Relaxed structures from a DFT study of these cases:
- a regular Si-Si bond with added F near the interface of Si4O5N2 on Si(001)
- a regular Si-Si bond near the interface of Si4O5N2 on Si(001)

They can include metastable forms and reference structures, such as a clean host or a free molecule. Learned potentials proposed many of the starting structures, and made any amorphous part.

A periodic cell (H6N22O54Si154), relaxed in r2SCAN:
236
Lattice="11.5491 0 0 0 11.5491 0 -0.5436 -0.5228 28.8671" pbc="T T T"
O 10.901 7.301 0.169
O 3.295 11.328 0.318
O 0.387 11.354 0.295
Si 10.292 11.422 0.491
Si 2.187 3.557 0.64
Si 9.287 3.848 0.577
O 5.136 6.029 0.588
Si 4.937 11.253 0.621
Si 4.56 7.54 0.651
Si 5.193 3.286 0.823
Si 9.455 7.454 1.006
Si 2.259 7.6 1.007
Si 1.837 11.356 1.114
Si 9.549 1.792 1.808
O 5.536 8.075 1.843
Si 5.458 5.242 2.033
Si 1.777 5.532 2.002
Si 9.539 9.589 1.957
Si 5.476 1.459 2.131
Si 1.825 1.832 2.223
Si 9.359 5.524 2.231
Si 5.521 9.668 2.286
Si 1.808 9.432 2.379
Si 7.572 1.728 3.259
Si 11.342 1.866 3.405
Si 7.372 5.617 3.414
Si 11.392 5.569 3.415
Si 7.603 9.664 3.388
Si 3.629 5.57 3.491
Si 11.326 9.467 3.512
Si 3.684 1.732 3.622
Si 3.677 9.578 3.741
Si 7.482 3.661 4.726
Si 7.484 7.62 4.701
Si 7.569 -0.053 4.818
Si 11.368 3.715 4.845
Si 11.343 7.506 4.804
Si 11.349 11.461 4.784
Si 3.681 3.698 4.9
Si 3.683 7.52 4.866
Si 3.63 -0.086 5.053
Si 9.405 3.717 6.146
Si 9.395 7.541 6.129
Si 5.647 -0.101 6.226
Si 9.462 -0.088 6.195
Si 1.731 3.698 6.225
Si 5.624 3.691 6.198
Si 1.721 7.546 6.18
Si 5.625 7.566 6.178
Si 1.654 -0.096 6.254
Si 5.633 5.635 7.545
Si 9.407 5.637 7.533
Si 1.696 9.488 7.528
Si 5.604 9.493 7.543
Si 9.432 9.488 7.5
Si 1.709 1.805 7.61
Si 5.611 1.802 7.589
Si 9.442 1.823 7.564
Si 1.731 5.639 7.571
Si 3.666 1.787 8.918
Si 7.523 1.817 8.935
Si 3.683 5.649 8.91
Si 7.52 5.631 8.939
Si 11.342 5.647 8.921
Si 3.637 9.512 8.862
Si 7.526 9.494 8.898
Si 11.343 9.501 8.895
Si 11.35 1.811 8.955
Si 3.645 7.612 10.245
Si -0.19 -0.137 10.292
Si 3.65 -0.142 10.263
Si 7.51 -0.122 10.257
Si -0.187 3.722 10.305
Si 3.674 3.706 10.273
Si 7.517 3.719 10.32
Si -0.189 7.603 10.264
Si 7.516 7.574 10.264
Si 5.576 -0.132 11.61
Si 9.416 -0.112 11.627
Si 1.758 3.695 11.649
Si 1.732 7.59 11.647
Si 9.443 7.606 11.613
Si 5.57 7.651 11.595
Si 1.753 -0.142 11.661
Si 5.574 3.716 11.666
Si 9.449 3.693 11.667
Si 5.494 5.727 12.907
Si 9.516 5.666 12.92
Si 5.562 1.749 13.009
Si 1.742 1.776 13.046
Si 1.743 5.631 12.978
Si 5.64 9.549 13.03
Si 9.373 9.533 12.982
Si 9.431 1.763 13.05
Si 1.784 9.501 13.056
Si 7.506 5.807 14.056
Si -0.254 9.508 14.272
Si -0.187 1.719 14.422
Si 7.471 1.743 14.387
Si 3.672 1.798 14.424
Si -0.153 5.545 14.364
Si 3.624 5.734 14.388
Si 3.769 9.513 14.428
Si 7.536 9.637 14.491
Si 7.315 3.887 15.29
Si -0.139 7.569 15.548
Si 7.518 7.573 15.606
Si 3.637 3.786 15.726
Si -0.192 -0.236 15.787
Si 3.688 -0.121 15.82
Si 11.244 3.612 15.811
Si 3.735 7.614 15.871
Si 7.596 -0.014 16.045
Si 9.049 3.883 16.754
Si 5.611 4.465 16.816
Si 9.487 7.136 16.796
Si 1.681 8.312 16.859
H 1.779 1.782 16.998
Si 1.73 3.276 17.005
Si 5.758 6.833 16.962
Si 1.735 10.772 16.996
Si 5.551 -0.06 17.308
N 9.314 5.457 17.399
Si 9.663 -0.059 17.455
O 8.288 2.785 17.784
O 5.359 10.084 18.209
N 5.636 1.331 18.427
O 6.02 3.95 18.356
N 9.787 7.638 18.442
O 1.347 7.752 18.369
O 10.207 1.111 18.504
O 6.282 6.97 18.515
O 9.477 10.222 18.46
Si 6.885 2.594 18.607
O 1.961 3.694 18.58
Si 9.723 6.005 18.951
Si 1.833 -0.16 19.332
Si 9.386 8.936 19.443
O 11.136 5.422 19.478
N 3.551 -0.136 19.589
O 3.421 8.632 19.607
Si 4.429 9.91 19.558
Si 4.53 1.285 19.795
Si 1.818 8.316 19.807
N 1.046 1.41 19.859
Si 7.143 7.045 19.891
Si 10.863 1.287 19.994
Si 1.911 2.973 20.043
N 7.795 8.651 20.017
O 7.399 2.301 20.104
N 8.491 5.908 20.119
N 1.21 9.936 20.17
N 3.468 2.473 20.59
O 7.566 -0.324 20.801
Si 0.445 5.642 20.84
O 1.381 7.034 20.779
O 10.351 9.019 20.797
O 5.412 9.697 20.822
O 10.596 -0.03 20.881
O 10.171 2.473 20.873
H 6.15 6.812 20.94
O 1.298 4.213 20.993
Si 7.016 9.727 21.075
Si 7.053 1.162 21.229
Si -0.12 10.182 21.227
N 5.371 1.125 21.342
Si 9.012 5.619 21.729
N 10.743 5.835 22.043
H 2.924 0.456 22.103
Si 3.883 1.564 22.083
Si 9.273 2.644 22.242
O 8.63 4.123 22.209
O 8.017 1.624 22.442
O 8.09 6.663 22.563
O 7.321 9.251 22.607
O 0.465 10.409 22.73
Si 7.227 7.795 23.319
O 5.636 7.419 23.368
O 10.2 2.419 23.541
O 3.944 2.026 23.645
Si 10.953 6.147 23.726
H 1.246 4.709 23.757
O 10.797 7.736 24.073
Si 0.989 10.902 24.208
H 7.069 4.369 24.343
N 0.855 5.453 24.321
O 3.219 8.09 24.339
O 2.507 -0.075 24.384
O 9.641 5.523 24.471
O 0.069 0.577 24.712
Si 4.7 7.509 24.687
Si 3.576 1.032 24.923
N 7.831 7.739 24.923
Si 10.472 1.68 24.95
N 0.869 9.481 25.145
N 7.101 4.946 25.172
Si 8.378 6.076 25.326
Si 10.895 8.75 25.343
O 4.911 0.266 25.425
O 4.592 6.024 25.373
O 9.782 9.917 25.421
Si 2.192 8.502 25.549
O 9.184 0.925 25.581
N 5.373 8.617 25.82
O 10.938 2.821 25.983
Si 1.344 5.551 25.974
Si 7.054 8.827 26.032
N 7.265 10.55 26.02
O 3.025 1.952 26.134
Si 5.724 5.143 26.167
O 1.806 7.078 26.224
Si 8.892 11.019 26.23
O 2.473 4.471 26.398
Si 5.929 -0.083 26.656
O 10.863 7.917 26.723
O 2.957 9.383 26.656
N 5.092 3.67 26.792
Si 3.398 3.287 27.014
N 0.002 5.265 27.022
N 8.861 6.148 26.952
Si 4.452 9.102 27.172
O 6.486 1.297 27.303
Si -0.407 3.628 27.358
O 6.283 6.034 27.417
Si 10.448 6.514 27.433
O 7.449 8.381 27.55
O 9.223 11.023 27.823
Si 6.078 2.754 27.925
N 5.097 10.538 27.883
Si 7.615 6.795 27.95
O 0.726 2.825 28.175
O 4.374 7.89 28.221
O 9.906 3.619 28.367
O 7.439 3.446 28.46
H 1.194 7.338 28.523
N 3.187 2.986 28.728

A periodic cell (FH6N22O54Si154, charge -1), relaxed in r2SCAN:
237
Lattice="11.5491 0 0 0 11.5491 0 -0.5436 -0.5228 28.8671" pbc="T T T"
O 10.91 7.29 0.161
O 0.396 11.341 0.291
O 3.305 11.312 0.314
Si 10.301 11.409 0.496
Si 2.199 3.553 0.65
Si 9.297 3.837 0.563
O 5.152 6.019 0.587
Si 4.572 7.529 0.65
Si 4.947 11.246 0.627
Si 5.199 3.279 0.825
Si 9.466 7.442 1.007
Si 2.274 7.58 1.014
Si 1.847 11.342 1.114
Si 9.555 1.781 1.799
O 5.562 8.069 1.826
Si 5.472 5.231 2.036
Si 1.793 5.516 2.016
Si 9.55 9.574 1.96
Si 5.485 1.451 2.131
Si 1.84 1.819 2.22
Si 9.374 5.506 2.223
Si 5.535 9.657 2.289
Si 1.818 9.416 2.375
Si 7.583 1.71 3.261
Si 11.352 1.849 3.388
Si 11.402 5.548 3.416
Si 7.389 5.594 3.417
Si 7.615 9.644 3.394
Si 3.647 5.55 3.503
Si 11.338 9.446 3.51
Si 3.694 1.714 3.626
Si 3.687 9.555 3.739
Si 7.492 3.637 4.734
Si 7.498 7.597 4.707
Si 7.581 -0.073 4.821
Si 11.376 3.685 4.837
Si 11.354 7.484 4.802
Si 11.362 11.448 4.767
Si 3.699 3.674 4.913
Si 3.696 7.5 4.874
Si 3.64 11.439 5.051
Si 9.421 3.684 6.147
Si 9.412 7.524 6.132
Si 9.485 -0.111 6.184
Si 1.734 3.665 6.219
Si 5.641 3.658 6.222
Si 1.728 7.525 6.182
Si 5.639 7.546 6.185
Si 1.658 11.43 6.243
Si 5.655 11.409 6.225
Si 9.427 5.608 7.523
Si 1.703 9.473 7.524
Si 9.45 9.476 7.497
Si 1.72 1.774 7.608
Si 5.624 1.751 7.602
Si 9.454 1.786 7.568
Si 1.733 5.606 7.558
Si 5.647 5.614 7.558
Si 5.618 9.466 7.557
Si 3.67 1.742 8.928
Si 3.672 5.592 8.898
Si 7.554 5.59 8.934
Si 11.353 5.623 8.923
Si 3.621 9.47 8.873
Si 7.565 9.463 8.909
Si 11.357 9.479 8.896
Si 7.542 1.749 8.95
Si 11.363 1.773 8.96
Si 3.6 7.525 10.236
Si -0.176 -0.17 10.315
Si 3.653 -0.167 10.293
Si 7.529 -0.159 10.327
Si -0.178 3.69 10.298
Si 3.687 3.663 10.267
Si 7.512 3.667 10.285
Si 7.59 7.515 10.264
Si -0.173 7.583 10.274
F 5.607 9.337 10.487
Si 5.58 7.807 11.494
Si 9.433 3.644 11.623
Si 1.769 3.657 11.641
Si 9.48 7.589 11.633
Si 1.761 -0.167 11.689
Si 9.456 -0.151 11.685
Si 5.562 -0.134 11.701
Si 5.592 3.734 11.654
Si 1.731 7.539 11.659
Si 5.525 5.798 12.786
Si 9.478 5.609 12.859
Si 5.557 1.797 13.021
Si 1.752 5.581 12.979
Si 1.742 1.756 13.068
Si 9.44 1.762 13.064
Si 1.814 9.458 13.079
Si 9.44 9.493 13.076
Si 5.619 9.549 13.192
Si 7.488 5.792 14.024
Si -0.217 5.429 14.264
Si 3.714 5.684 14.297
Si -0.188 1.712 14.45
Si 7.473 1.745 14.39
Si 3.673 1.832 14.446
Si -0.15 9.418 14.391
Si 3.705 9.473 14.566
Si 7.564 9.64 14.552
Si 7.33 3.883 15.288
Si -0.125 7.365 15.53
Si 7.532 7.551 15.596
Si -0.19 -0.241 15.813
Si 3.721 -0.078 15.836
Si 3.604 3.826 15.752
Si -0.266 3.611 15.852
Si 3.725 7.475 15.883
Si 7.626 0.006 16.073
Si 9.064 3.867 16.753
Si 5.619 4.454 16.803
Si 9.486 7.087 16.776
Si 5.776 6.805 16.949
Si 1.681 6.88 16.937
Si 1.732 0.195 17.037
H 1.687 1.692 17.068
Si 1.7 4.377 17.075
Si 5.577 -0.031 17.318
N 9.292 5.433 17.423
Si 9.676 -0.03 17.482
O 8.302 2.773 17.796
O 1.362 7.845 18.243
O 5.362 10.122 18.225
N 5.649 1.351 18.448
O 6.036 3.963 18.358
N 9.774 7.64 18.423
O 10.245 1.124 18.543
O 6.276 6.979 18.515
O 9.472 10.247 18.479
Si 6.898 2.611 18.616
O 1.981 3.72 18.569
Si 9.703 6.013 18.951
Si 1.84 -0.047 19.367
Si 9.384 8.941 19.426
O 11.133 5.446 19.47
N 3.555 -0.099 19.633
O 3.41 8.673 19.577
Si 4.424 9.945 19.562
Si 1.801 8.379 19.695
Si 4.538 1.324 19.804
Si 7.134 7.063 19.887
Si 10.867 1.329 20.043
N 1.044 1.494 19.972
Si 1.921 3.044 20.042
N 7.796 8.667 20.021
O 7.399 2.328 20.124
N 8.484 5.927 20.129
N 1.18 9.995 20.066
N 3.483 2.53 20.587
O 1.354 7.107 20.695
O 7.556 -0.299 20.817
Si 0.444 5.705 20.825
O 10.364 9.031 20.775
O 5.407 9.707 20.826
O 10.601 0.003 20.925
O 10.142 2.51 20.898
H 6.147 6.835 20.943
O 1.325 4.3 20.992
Si 7.013 9.746 21.075
Si 7.045 1.188 21.243
Si -0.109 10.199 21.187
N 5.365 1.159 21.361
Si 9.011 5.647 21.732
N 10.745 5.87 22.035
H 2.895 0.527 22.102
Si 3.876 1.615 22.084
O 8.619 4.16 22.234
Si 9.25 2.676 22.265
O 7.997 1.653 22.466
O 8.099 6.694 22.568
O 7.316 9.274 22.611
O 0.533 10.375 22.68
Si 7.229 7.819 23.321
O 5.64 7.43 23.369
O 10.178 2.451 23.56
O 3.945 2.053 23.656
H 1.254 4.73 23.734
Si 10.957 6.163 23.721
O 10.799 7.748 24.072
Si 1.006 10.895 24.167
H 7.075 4.386 24.33
N 0.86 5.463 24.309
O 3.225 8.093 24.335
O 2.515 -0.066 24.375
O 9.647 5.536 24.467
O 0.057 0.562 24.636
Si 4.706 7.514 24.688
Si 3.581 1.042 24.921
Si 10.485 1.676 24.941
N 7.833 7.752 24.925
N 0.876 9.488 25.13
N 7.108 4.954 25.165
Si 8.382 6.088 25.321
Si 10.903 8.758 25.343
O 4.914 0.271 25.422
O 4.598 6.028 25.369
O 9.787 9.921 25.422
Si 2.195 8.506 25.543
O 9.205 0.927 25.595
N 5.375 8.621 25.822
O 10.995 2.795 25.976
Si 1.348 5.551 25.965
Si 7.056 8.833 26.038
N 7.27 10.555 26.021
O 3.027 1.952 26.138
Si 5.731 5.145 26.164
O 1.809 7.08 26.214
Si 8.898 11.019 26.237
O 2.478 4.472 26.391
Si 5.93 -0.081 26.656
O 10.876 7.918 26.72
O 2.959 9.385 26.652
N 5.097 3.672 26.788
N 8.867 6.157 26.945
Si 3.403 3.289 27.016
N 0.004 5.26 27.006
Si 4.451 9.102 27.175
O 6.489 1.299 27.298
Si -0.393 3.62 27.349
O 6.292 6.037 27.411
Si 10.456 6.513 27.426
O 7.451 8.383 27.555
O 9.229 11.009 27.826
Si 6.08 2.754 27.926
N 5.101 10.537 27.881
Si 7.623 6.795 27.952
O 0.732 2.833 28.186
O 4.367 7.881 28.212
O 9.896 3.598 28.325
O 7.439 3.449 28.457
H 1.213 7.3 28.524
N 3.195 2.987 28.727

A periodic cell (FH6N22O54Si154, charge -1), relaxed in r2SCAN:
237
Lattice="11.5491 0 0 0 11.5491 0 -0.5436 -0.5228 28.8671" pbc="T T T"
O 10.916 7.298 0.158
O 3.304 11.325 0.315
O 0.4 11.353 0.291
Si 10.306 11.419 0.499
Si 9.301 3.843 0.56
O 5.138 6.026 0.577
Si 4.567 7.539 0.645
Si 4.947 11.254 0.625
Si 2.196 3.561 0.655
Si 5.193 3.283 0.822
Si 9.474 7.452 1.005
Si 2.27 7.594 1.013
Si 1.848 11.354 1.118
Si 9.565 1.792 1.803
O 5.56 8.075 1.82
Si 5.468 5.239 2.024
Si 1.793 5.529 2.018
Si 9.555 9.584 1.96
Si 5.485 1.459 2.13
Si 1.839 1.829 2.231
Si 9.385 5.514 2.217
Si 5.535 9.663 2.282
Si 1.818 9.428 2.379
Si 7.585 1.724 3.251
Si 11.353 1.862 3.409
Si 7.389 5.607 3.391
Si 11.404 5.56 3.425
Si 7.616 9.654 3.385
Si 3.651 5.562 3.5
Si 11.339 9.459 3.516
Si 3.698 1.726 3.63
Si 3.691 9.567 3.738
Si 7.494 3.659 4.711
Si 7.497 7.601 4.686
Si 7.582 -0.059 4.807
Si 11.354 7.498 4.811
Si 11.361 11.454 4.784
Si 3.696 3.69 4.913
Si 11.379 3.706 4.858
Si 3.698 7.512 4.872
Si 3.643 11.45 5.051
Si 9.403 3.709 6.145
Si 9.397 7.529 6.123
Si 9.469 -0.106 6.188
Si 1.745 3.688 6.242
Si 5.651 3.68 6.199
Si 1.734 7.544 6.187
Si 5.649 7.553 6.171
Si 5.664 11.426 6.215
Si 1.667 -0.113 6.253
Si 5.65 5.627 7.546
Si 9.415 5.629 7.534
Si 1.704 9.481 7.539
Si 5.621 9.475 7.537
Si 9.437 9.471 7.495
Si 1.722 1.784 7.617
Si 5.633 1.779 7.575
Si 9.441 1.806 7.551
Si 1.743 5.637 7.584
Si 3.698 1.785 8.906
Si 7.534 1.763 8.941
Si 11.34 1.815 8.941
Si 3.705 5.64 8.92
Si 7.532 5.633 8.948
Si 11.345 5.638 8.929
Si 3.673 9.513 8.867
Si 7.537 9.489 8.898
Si 11.329 9.503 8.902
Si 7.521 -0.161 10.318
Si 3.719 -0.116 10.264
Si 11.31 -0.102 10.29
Si -0.17 3.708 10.298
Si 3.679 3.688 10.264
Si 7.521 3.684 10.278
Si -0.18 7.583 10.275
Si 3.665 7.595 10.256
Si 7.531 7.587 10.283
F 1.72 9.657 10.479
Si 9.437 3.645 11.62
Si 5.595 3.686 11.633
Si 9.461 7.601 11.63
Si 5.582 7.655 11.61
Si 1.761 11.219 11.575
Si 5.581 -0.145 11.666
Si 9.436 -0.137 11.685
Si 1.771 3.613 11.653
Si 1.747 7.539 11.685
Si 9.479 5.612 12.851
Si 5.537 5.694 12.857
Si 1.75 1.652 12.999
Si 5.563 1.762 13.03
Si 1.757 5.552 12.959
Si 9.442 1.766 13.069
Si 5.607 9.525 13.112
Si 9.459 9.498 13.072
Si 1.814 9.437 13.161
Si 7.515 5.766 14.053
Si -0.209 5.421 14.252
Si 3.69 5.657 14.318
Si -0.159 1.702 14.423
Si 7.48 1.728 14.392
Si 3.649 1.804 14.421
Si -0.158 9.411 14.431
Si 7.558 9.619 14.509
Si 3.725 9.451 14.568
Si 7.327 3.855 15.303
Si -0.131 7.346 15.535
Si 7.527 7.545 15.597
Si -0.19 -0.231 15.817
Si 3.742 -0.094 15.827
Si -0.265 3.595 15.835
Si 3.616 3.789 15.754
Si 3.74 7.459 15.888
Si 7.621 -0.021 16.06
Si 9.071 3.847 16.757
Si 5.621 4.434 16.815
Si 9.485 7.069 16.778
Si 1.684 6.868 16.931
Si 1.748 0.173 17.028
Si 5.779 6.784 16.957
H 1.731 1.671 17.062
Si 1.703 4.361 17.064
Si 5.582 -0.044 17.318
N 9.281 5.417 17.426
Si 9.681 -0.042 17.481
O 8.308 2.752 17.799
O 1.369 7.831 18.24
O 5.365 10.108 18.225
O 6.043 3.948 18.369
N 9.771 7.625 18.423
O 10.238 1.112 18.549
N 5.658 1.336 18.45
O 6.278 6.967 18.52
O 9.476 10.232 18.474
Si 6.905 2.595 18.622
O 1.979 3.709 18.562
Si 9.698 5.998 18.953
Si 1.844 -0.059 19.36
Si 9.387 8.93 19.425
O 11.129 5.432 19.469
N 3.559 -0.11 19.633
O 3.413 8.661 19.578
Si 4.427 9.934 19.562
Si 1.804 8.367 19.692
Si 4.542 1.312 19.803
Si 7.135 7.055 19.891
Si 10.867 1.317 20.045
N 1.045 1.482 19.965
Si 1.922 3.033 20.035
N 7.799 8.658 20.022
O 7.405 2.318 20.13
N 8.482 5.916 20.133
N 1.182 9.984 20.059
N 3.484 2.52 20.58
O 1.353 7.096 20.692
O 7.558 -0.307 20.818
Si 0.444 5.694 20.823
O 10.368 9.02 20.773
O 5.41 9.697 20.826
O 10.604 -0.008 20.927
O 10.146 2.499 20.902
H 6.148 6.83 20.948
O 1.325 4.288 20.987
Si 7.016 9.738 21.075
Si 7.047 1.179 21.248
Si -0.104 10.188 21.184
N 5.367 1.151 21.362
Si 9.011 5.639 21.736
N 10.745 5.862 22.035
H 2.895 0.523 22.1
Si 3.876 1.611 22.081
O 8.62 4.151 22.237
Si 9.251 2.668 22.267
O 8 1.644 22.471
O 8.1 6.687 22.572
O 7.32 9.268 22.611
O 0.543 10.366 22.675
Si 7.23 7.814 23.323
O 5.642 7.427 23.37
O 10.181 2.45 23.562
O 3.944 2.053 23.652
H 1.256 4.734 23.735
Si 10.958 6.163 23.72
O 10.797 7.75 24.065
Si 1.011 10.89 24.162
H 7.075 4.384 24.337
N 0.862 5.468 24.309
O 3.227 8.093 24.335
O 2.519 -0.068 24.375
O 9.65 5.537 24.47
O 0.059 0.557 24.626
Si 4.708 7.516 24.689
Si 3.583 1.043 24.919
Si 10.493 1.674 24.94
N 7.835 7.752 24.926
N 0.878 9.486 25.127
N 7.109 4.956 25.169
Si 8.383 6.089 25.323
Si 10.904 8.759 25.338
O 4.919 0.276 25.419
O 4.6 6.032 25.375
O 9.789 9.922 25.424
Si 2.197 8.506 25.543
O 9.214 0.93 25.6
N 5.377 8.627 25.819
O 11.016 2.791 25.971
Si 1.35 5.553 25.964
Si 7.059 8.837 26.037
N 7.274 10.559 26.021
O 3.029 1.952 26.137
Si 5.732 5.148 26.169
O 1.813 7.081 26.217
Si 8.902 11.022 26.24
O 2.477 4.471 26.388
O 2.959 9.391 26.648
Si 5.934 -0.076 26.654
O 10.879 7.916 26.713
N 5.096 3.675 26.79
N 8.868 6.16 26.947
Si 3.402 3.29 27.015
N 0.005 5.26 27.005
Si 4.452 9.109 27.171
O 6.494 1.304 27.297
Si -0.392 3.62 27.345
O 6.294 6.04 27.415
Si 10.458 6.515 27.424
O 7.452 8.387 27.555
O 9.23 11.013 27.83
Si 6.077 2.757 27.928
N 5.1 10.544 27.878
Si 7.626 6.801 27.954
O 0.722 2.835 28.199
O 4.366 7.889 28.208
O 9.881 3.594 28.3
O 7.43 3.454 28.472
H 1.208 7.316 28.524
N 3.188 2.989 28.725

A periodic cell (FH6N22O54Si154, net moment 1 μB), relaxed in r2SCAN:
237
Lattice="11.5491 0 0 0 11.5491 0 -0.5436 -0.5228 28.8671" pbc="T T T"
O 10.918 7.281 0.166
O 0.404 11.33 0.299
O 3.314 11.301 0.323
Si 10.309 11.401 0.499
Si 9.305 3.829 0.568
O 5.162 6.008 0.591
Si 4.956 11.236 0.628
Si 2.206 3.542 0.651
Si 4.583 7.519 0.652
Si 5.206 3.269 0.825
Si 9.474 7.432 1.007
Si 2.283 7.568 1.013
Si 1.855 11.33 1.118
Si 9.567 1.77 1.808
O 5.567 8.055 1.836
Si 5.481 5.219 2.037
Si 1.803 5.505 2.02
Si 9.559 9.563 1.963
Si 5.494 1.441 2.133
Si 1.849 1.807 2.225
Si 9.384 5.498 2.228
Si 5.544 9.645 2.29
Si 1.827 9.402 2.377
Si 7.591 1.697 3.264
Si 11.364 1.833 3.399
Si 11.412 5.534 3.42
Si 7.398 5.582 3.42
Si 7.625 9.631 3.395
Si 3.657 5.537 3.505
Si 11.348 9.432 3.512
Si 3.705 1.7 3.629
Si 3.696 9.542 3.741
Si 7.503 3.625 4.735
Si 7.507 7.586 4.708
Si 7.59 -0.088 4.824
Si 11.387 3.673 4.843
Si 11.365 7.471 4.805
Si 11.375 11.426 4.779
Si 3.711 3.661 4.915
Si 3.707 7.487 4.875
Si 3.652 11.424 5.054
Si 9.422 7.51 6.133
Si 1.748 3.649 6.223
Si 5.652 3.643 6.223
Si 9.431 3.67 6.15
Si 1.741 7.508 6.183
Si 5.649 7.531 6.185
Si 5.666 11.392 6.23
Si 9.492 11.424 6.189
Si 1.677 11.41 6.256
Si 9.439 5.596 7.523
Si 1.717 9.444 7.538
Si 9.465 9.459 7.501
Si 5.633 1.735 7.603
Si 1.729 1.757 7.613
Si 9.463 1.773 7.57
Si 1.74 5.592 7.56
Si 5.66 5.6 7.558
Si 5.629 9.445 7.562
Si 3.679 1.716 8.927
Si 7.55 1.732 8.949
Si 3.687 5.559 8.898
Si 7.565 5.573 8.934
Si 11.363 5.611 8.925
Si 3.642 9.44 8.894
Si 7.579 9.451 8.912
Si 11.368 9.472 8.902
Si 11.37 1.762 8.961
Si -0.169 -0.175 10.318
Si 3.658 -0.187 10.302
Si 7.535 -0.172 10.331
Si 3.681 3.635 10.265
Si -0.171 3.681 10.297
Si 7.527 3.651 10.281
Si 3.595 7.466 10.263
Si 7.638 7.491 10.272
Si -0.154 7.573 10.268
F 5.593 9.276 10.504
Si 5.641 7.855 11.509
Si 1.77 3.644 11.644
Si 9.441 3.636 11.624
Si 5.598 3.706 11.633
Si 9.515 7.593 11.645
Si 1.764 -0.175 11.694
Si 9.462 -0.154 11.688
Si 5.569 -0.132 11.708
Si 1.732 7.53 11.68
Si 5.517 5.732 12.822
Si 9.495 5.604 12.854
Si 5.557 1.79 13.036
Si 1.738 5.567 12.981
Si 1.741 1.748 13.072
Si 9.447 1.76 13.066
Si 1.819 9.457 13.086
Si 9.453 9.499 13.084
Si 5.636 9.561 13.232
Si 7.516 5.843 14.019
Si -0.217 5.426 14.28
Si 3.686 5.702 14.309
Si 3.667 1.833 14.45
Si 7.482 1.762 14.392
Si -0.142 9.423 14.401
Si -0.187 1.706 14.457
Si 3.703 9.48 14.577
Si 7.587 9.668 14.571
Si 7.311 3.91 15.269
Si -0.124 7.369 15.533
Si 7.529 7.576 15.608
Si -0.187 -0.24 15.825
Si 3.721 -0.072 15.844
Si 3.596 3.83 15.752
Si -0.27 3.607 15.854
Si 3.721 7.488 15.897
Si 7.631 0.03 16.087
Si 9.061 3.886 16.742
Si 5.609 4.47 16.802
Si 9.49 7.097 16.784
Si 1.673 6.888 16.949
Si 1.733 0.198 17.048
Si 5.774 6.819 16.958
H 1.688 1.695 17.064
Si 1.691 4.383 17.086
Si 5.576 -0.022 17.324
N 9.293 5.443 17.42
Si 9.679 -0.02 17.495
O 8.282 2.783 17.755
O 1.358 7.86 18.244
O 5.366 10.128 18.224
O 6.035 3.973 18.347
N 5.641 1.365 18.439
N 9.772 7.648 18.424
O 10.24 1.14 18.547
O 6.282 6.984 18.516
O 9.466 10.252 18.479
Si 6.893 2.616 18.607
O 1.99 3.718 18.567
Si 9.704 6.02 18.956
Si 1.843 -0.042 19.379
Si 9.382 8.949 19.433
O 11.138 5.456 19.464
N 3.559 -0.092 19.629
O 3.412 8.679 19.568
Si 4.427 9.951 19.565
Si 1.804 8.387 19.701
Si 4.537 1.334 19.806
Si 7.136 7.066 19.895
N 1.046 1.499 19.972
Si 1.925 3.049 20.048
N 7.796 8.67 20.025
Si 10.869 1.337 20.051
O 7.414 2.324 20.103
N 8.486 5.928 20.129
N 1.184 10.002 20.071
N 3.485 2.535 20.59
O 1.357 7.113 20.692
O 7.559 -0.297 20.812
Si 0.446 5.712 20.826
O 10.367 9.037 20.774
O 5.409 9.712 20.827
O 10.602 0.007 20.924
O 10.149 2.519 20.903
H 6.142 6.833 20.943
O 1.326 4.306 20.987
Si 7.014 9.75 21.081
Si 7.054 1.193 21.235
Si -0.108 10.205 21.194
N 5.374 1.171 21.352
Si 9.014 5.652 21.737
N 10.749 5.874 22.035
H 2.911 0.525 22.099
Si 3.887 1.618 22.089
O 8.621 4.165 22.235
Si 9.255 2.683 22.272
O 8.001 1.66 22.457
O 8.102 6.705 22.561
O 7.317 9.279 22.616
O 0.534 10.377 22.684
Si 7.233 7.822 23.327
O 5.646 7.429 23.372
O 10.18 2.452 23.567
O 3.958 2.05 23.661
H 1.238 4.703 23.746
Si 10.963 6.161 23.724
O 10.809 7.745 24.077
Si 1.011 10.894 24.173
H 7.079 4.382 24.333
N 0.864 5.456 24.31
O 3.232 8.091 24.339
O 2.521 -0.067 24.373
O 9.649 5.534 24.462
O 0.062 0.562 24.638
Si 4.711 7.51 24.691
Si 3.588 1.037 24.924
Si 10.489 1.673 24.946
N 7.841 7.749 24.928
N 0.883 9.487 25.134
N 7.113 4.951 25.168
Si 8.387 6.084 25.322
Si 10.911 8.756 25.349
O 4.919 0.264 25.427
O 4.604 6.023 25.373
O 9.795 9.917 25.429
Si 2.202 8.502 25.546
O 9.21 0.924 25.601
N 5.383 8.614 25.827
O 11.001 2.792 25.981
Si 1.355 5.545 25.966
Si 7.064 8.828 26.044
N 7.278 10.549 26.027
O 3.034 1.946 26.141
Si 5.737 5.14 26.166
O 1.813 7.075 26.213
Si 8.905 11.016 26.242
O 2.484 4.467 26.396
Si 5.937 -0.087 26.659
O 10.883 7.915 26.726
O 2.964 9.376 26.66
N 5.103 3.667 26.793
N 8.874 6.151 26.947
Si 3.409 3.283 27.017
N 0.011 5.255 27.011
Si 4.458 9.095 27.178
O 6.497 1.292 27.302
Si -0.387 3.615 27.353
O 6.297 6.03 27.416
Si 10.464 6.508 27.428
O 7.458 8.376 27.561
O 9.235 11.006 27.833
Si 6.087 2.748 27.927
N 5.108 10.53 27.886
Si 7.63 6.788 27.953
O 0.735 2.824 28.194
O 4.378 7.878 28.222
O 9.903 3.593 28.333
O 7.444 3.44 28.47
H 1.22 7.289 28.525
N 3.201 2.977 28.731
